Relaxed structures: P63mc AlN(0001)A on P63/mmc Sc2O2S(0001)

4 cells of AlN(0001)A on 3 of Sc2O2S(0001), with [2-1-10] along [1-100]; the film is strained by −1.5% and −1.5% in the plane and +0.9% along its normal. The learned potential PET-MAD placed the film on the substrate, for up to three pairs of terminations. DFT then relaxed up to 6 Å on each side of the interface, with the rest of the substrate held and the rest of the film rigid, and the same atoms of each slab alone.

The strained slab of P63mc AlN(0001)A alone (36 Al and 36 N atoms), relaxed in r2SCAN+rVV10:
72
Lattice="0 6.1096 0 -5.2911 -3.0548 0 0 0 34.56" pbc="T T F"
Al -5.242 -2.046 6.668
Al -2.663 -0.554 6.667
Al -2.665 2.576 6.668
N -4.402 -0.522 6.929
N -1.759 1.011 6.905
N -4.404 2.54 6.93
N -1.765 4.065 6.929
Al -4.426 -0.48 8.784
Al -4.427 2.5 8.783
Al -1.717 4.065 8.784
Al -1.76 1.01 8.896
N -5.285 -2.045 9.422
N -2.643 -0.519 9.422
N -2.643 2.539 9.422
N -5.287 1.01 9.477
Al -5.283 -2.045 11.322
Al -2.644 -0.521 11.323
Al -5.287 1.01 11.337
Al -2.644 2.542 11.323
N -4.406 -0.517 11.944
N -1.76 1.01 11.944
N -4.406 2.537 11.944
N -1.76 4.065 11.944
Al -4.405 -0.518 13.837
Al -1.76 1.009 13.837
Al -4.405 2.537 13.837
Al -1.76 4.064 13.837
N -5.287 -2.045 14.451
N -2.641 -0.518 14.451
N -5.287 1.009 14.451
N -2.641 2.537 14.451
Al -5.287 -2.045 16.344
Al -2.642 -0.518 16.344
Al -5.287 1.01 16.344
Al -2.642 2.537 16.344
N -4.406 -0.517 16.958
N -1.76 1.01 16.958
N -4.406 2.537 16.958
N -1.76 4.065 16.958
Al -4.405 -0.518 18.852
Al -1.76 1.009 18.852
Al -4.405 2.537 18.852
Al -1.76 4.064 18.852
N -5.287 -2.045 19.466
N -2.641 -0.518 19.466
N -5.287 1.009 19.466
N -2.641 2.537 19.466
Al -5.287 -2.045 21.359
Al -2.642 -0.518 21.359
Al -5.287 1.01 21.359
Al -2.642 2.537 21.359
N -4.406 -0.517 21.973
N -1.76 1.01 21.973
N -4.406 2.537 21.973
N -1.76 4.065 21.973
Al -1.761 1.008 23.844
Al -4.415 -0.504 23.867
Al -4.415 2.521 23.866
Al -1.744 4.063 23.866
N -5.279 -2.046 24.424
N -2.647 -0.527 24.423
N -2.647 2.544 24.423
N -5.288 1.008 24.625
Al -2.594 -0.44 26.284
Al -0.091 1.006 26.285
Al -2.596 2.452 26.283
Al -5.287 1.006 26.656
N -1.761 1.007 26.833
N -4.347 -0.624 27.061
N -4.347 2.635 27.06
N -1.878 4.06 27.06
Al -3.523 4.061 27.915

The interface (36 Al, 36 N, 18 O, 9 S and 18 Sc atoms), relaxed in r2SCAN+rVV10:
117
Lattice="0 6.1096 0 -5.2911 -3.0548 0 0 0 53.76" pbc="T T F"
O -1.766 -1.017 6.859
O -3.53 2.037 6.859
O -0.003 2.038 6.859
Sc -3.532 -2.037 7.436
Sc -1.768 1.018 7.436
Sc -0.004 4.072 7.436
S -3.531 -0.001 9.219
S -0.004 -0.001 9.219
S -1.768 3.054 9.219
Sc -3.531 -2.038 11.007
Sc -1.767 1.017 11.007
Sc -0.003 4.071 11.007
O -1.768 -1.019 11.523
O -3.532 2.036 11.523
O -0.004 2.036 11.523
O -3.527 -2.037 13.153
O -1.764 1.018 13.153
O 0 4.073 13.153
Sc -1.764 -1.018 13.677
Sc -3.527 2.037 13.677
Sc 0 2.036 13.677
S -3.527 0 15.47
S 0 0 15.47
S -1.764 3.055 15.47
Sc -1.764 -1.018 17.262
Sc -3.527 2.037 17.262
Sc 0 2.036 17.262
O -3.527 -2.037 17.786
O -1.764 1.018 17.786
O 0 4.073 17.786
O -1.776 -1.022 19.409
O -3.519 2.026 19.41
O 0 2.049 19.409
Sc -1.764 1.026 19.924
Sc -3.526 4.07 19.928
Sc -0.008 4.072 19.926
S -0.002 6.103 21.605
S -3.521 -0.002 21.793
S -1.779 3.071 21.79
Sc -1.587 1.057 23.521
Sc -5.245 1.166 23.55
Sc -3.904 -1.962 23.575
O -0.12 2.452 24.491
N -0.144 5.981 24.465
O -3.18 1.214 24.58
O -2.377 4.253 24.651
Al -0.171 2.637 26.327
Al -0.18 5.794 26.313
Al -2.9 1.173 26.355
Al -2.719 4.23 26.388
N -4.661 1.158 26.948
N -4.514 -1.888 26.957
N -1.935 -0.305 26.982
N -1.925 2.649 26.964
Al -4.563 -1.889 28.847
Al -4.607 1.164 28.844
Al -1.935 -0.343 28.857
Al -1.932 2.678 28.853
N -2.839 1.169 29.473
N -0.171 2.683 29.474
N -2.801 4.22 29.469
N -0.17 5.757 29.473
Al -2.818 1.166 31.36
Al -0.172 2.694 31.36
Al -2.818 4.221 31.36
Al -0.172 5.748 31.36
N -4.582 -1.888 31.975
N -1.936 -0.361 31.975
N -4.582 1.166 31.975
N -1.936 2.694 31.975
Al -4.581 -1.889 33.868
Al -1.936 -0.362 33.868
Al -4.581 1.166 33.868
Al -1.936 2.693 33.868
N -2.818 1.166 34.482
N -0.172 2.693 34.482
N -2.818 4.221 34.482
N -0.172 5.748 34.482
Al -2.818 1.166 36.375
Al -0.172 2.694 36.375
Al -2.818 4.221 36.375
Al -0.172 5.748 36.375
N -4.582 -1.888 36.989
N -1.936 -0.361 36.989
N -4.582 1.166 36.989
N -1.936 2.694 36.989
Al -4.581 -1.889 38.883
Al -1.936 -0.362 38.883
Al -4.581 1.166 38.883
Al -1.936 2.693 38.883
N -2.818 1.166 39.497
N -0.172 2.693 39.497
N -2.818 4.221 39.497
N -0.172 5.748 39.497
Al -2.818 1.166 41.39
Al -0.172 2.694 41.39
Al -2.818 4.221 41.39
Al -0.172 5.748 41.39
N -4.582 -1.888 42.004
N -1.936 -0.361 42.004
N -4.582 1.166 42.004
N -1.936 2.694 42.004
Al -4.596 -1.868 43.898
Al -1.938 -0.363 43.874
Al -4.596 1.143 43.898
Al -1.912 2.693 43.898
N -2.808 1.145 44.495
N -0.173 2.693 44.469
N -2.808 4.239 44.497
N -0.197 5.747 44.495
Al -2.933 1.363 46.352
Al -5.232 2.689 46.352
Al -0.173 2.69 46.441
Al -2.936 4.017 46.354
N -4.598 -1.869 46.915
N -4.595 1.138 46.912
N -1.91 2.691 46.912

The strained slab of P63mc AlN(0001)A alone (36 Al and 36 N atoms), relaxed in r2SCAN+rVV10:
72
Lattice="0 6.1096 0 -5.2911 -3.0548 0 0 0 35.84" pbc="T T F"
N -3.701 2.693 7.006
Al -2.923 1.346 8.089
Al -5.257 2.694 8.088
Al -2.923 4.041 8.089
N -1.937 -0.362 8.466
Al -0.174 2.694 8.754
N -4.59 -1.877 8.972
N -4.59 1.155 8.972
N -1.924 2.694 8.972
Al -1.937 -0.36 10.595
Al -4.57 -1.909 10.828
Al -4.57 1.189 10.828
Al -1.962 2.694 10.828
N -2.803 1.139 11.38
N -0.173 2.695 11.395
N -2.803 4.25 11.38
N -0.206 5.749 11.38
Al -2.818 1.168 13.278
Al -0.173 2.695 13.278
Al -2.818 4.222 13.278
Al -0.173 5.75 13.278
N -4.582 -1.887 13.893
N -1.937 -0.36 13.893
N -4.582 1.168 13.893
N -1.937 2.695 13.893
Al -4.582 -1.888 15.786
Al -1.936 -0.36 15.786
Al -4.582 1.167 15.786
Al -1.936 2.695 15.786
N -2.818 1.167 16.4
N -0.172 2.695 16.4
N -2.818 4.222 16.4
N -0.172 5.749 16.4
Al -2.818 1.168 18.293
Al -0.173 2.695 18.293
Al -2.818 4.222 18.293
Al -0.173 5.75 18.293
N -4.582 -1.887 18.907
N -1.937 -0.36 18.907
N -4.582 1.168 18.907
N -1.937 2.695 18.907
Al -4.582 -1.888 20.8
Al -1.936 -0.36 20.8
Al -4.582 1.167 20.8
Al -1.936 2.695 20.8
N -2.818 1.167 21.415
N -0.172 2.695 21.415
N -2.818 4.222 21.415
N -0.172 5.749 21.415
Al -2.818 1.168 23.308
Al -0.173 2.695 23.308
Al -2.818 4.222 23.308
Al -0.173 5.75 23.308
N -4.582 -1.887 23.922
N -1.937 -0.36 23.922
N -4.582 1.168 23.922
N -1.937 2.695 23.922
Al -4.597 -1.866 25.816
Al -1.938 -0.362 25.792
Al -4.596 1.144 25.816
Al -1.912 2.694 25.816
N -2.808 1.147 26.413
N -0.173 2.694 26.387
N -2.809 4.24 26.415
N -0.197 5.748 26.413
Al -2.933 1.365 28.27
Al -5.232 2.691 28.27
Al -2.936 4.018 28.272
Al -0.173 2.692 28.359
N -4.598 -1.868 28.833
N -4.595 1.14 28.83
N -1.91 2.692 28.83
